Relaxed crystal structures

USiAs (P21/m), relaxed in r2SCAN:
{"group": "P2_1/m", "cell": {"a": 4.097, "b": 3.884, "c": 7.927, "beta": 92.84}, "sites": [["U", "2e", 0.2364, 0.25, 0.2853], ["Si", "2e", 0.6905, 0.25, 0.9982], ["As", "2e", 0.258, 0.25, 0.6552]]}

U2SiAs (Cmcm), relaxed in r2SCAN:
{"group": "Cmcm", "cell": {"a": 4.335, "b": 22.552, "c": 3.931}, "sites": [["U", "4c", 0, 0.0612, 0.25], ["U", "4c", 0, 0.3181, 0.25], ["Si", "4c", 0, 0.4611, 0.25], ["As", "4c", 0, 0.1889, 0.25]]}

U2SiAs (C2/m), relaxed in r2SCAN:
{"group": "C2/m", "cell": {"a": 21.833, "b": 4.002, "c": 4.384, "beta": 95.69}, "sites": [["U", "4i", 0.0528, 0, 0.1691], ["U", "4i", 0.32, 0, 0.2803], ["Si", "4i", 0.4549, 0, 0.3276], ["As", "4i", 0.1843, 0, 0.2222]]}

U2SiSb (C2/m), relaxed in r2SCAN:
{"group": "C2/m", "cell": {"a": 22.726, "b": 4.126, "c": 4.571, "beta": 96.01}, "sites": [["U", "4i", 0.0506, 0, 0.1696], ["U", "4i", 0.3283, 0, 0.2885], ["Si", "4i", 0.4573, 0, 0.3279], ["Sb", "4i", 0.1864, 0, 0.2197]]}

UGaSi (Imma), relaxed in r2SCAN:
{"group": "Imma", "cell": {"a": 4.284, "b": 3.999, "c": 14.118}, "sites": [["U", "4e", 0, 0.25, 0.613], ["Si", "4e", 0, 0.25, 0.0434], ["Ga", "4e", 0, 0.25, 0.2113]]}
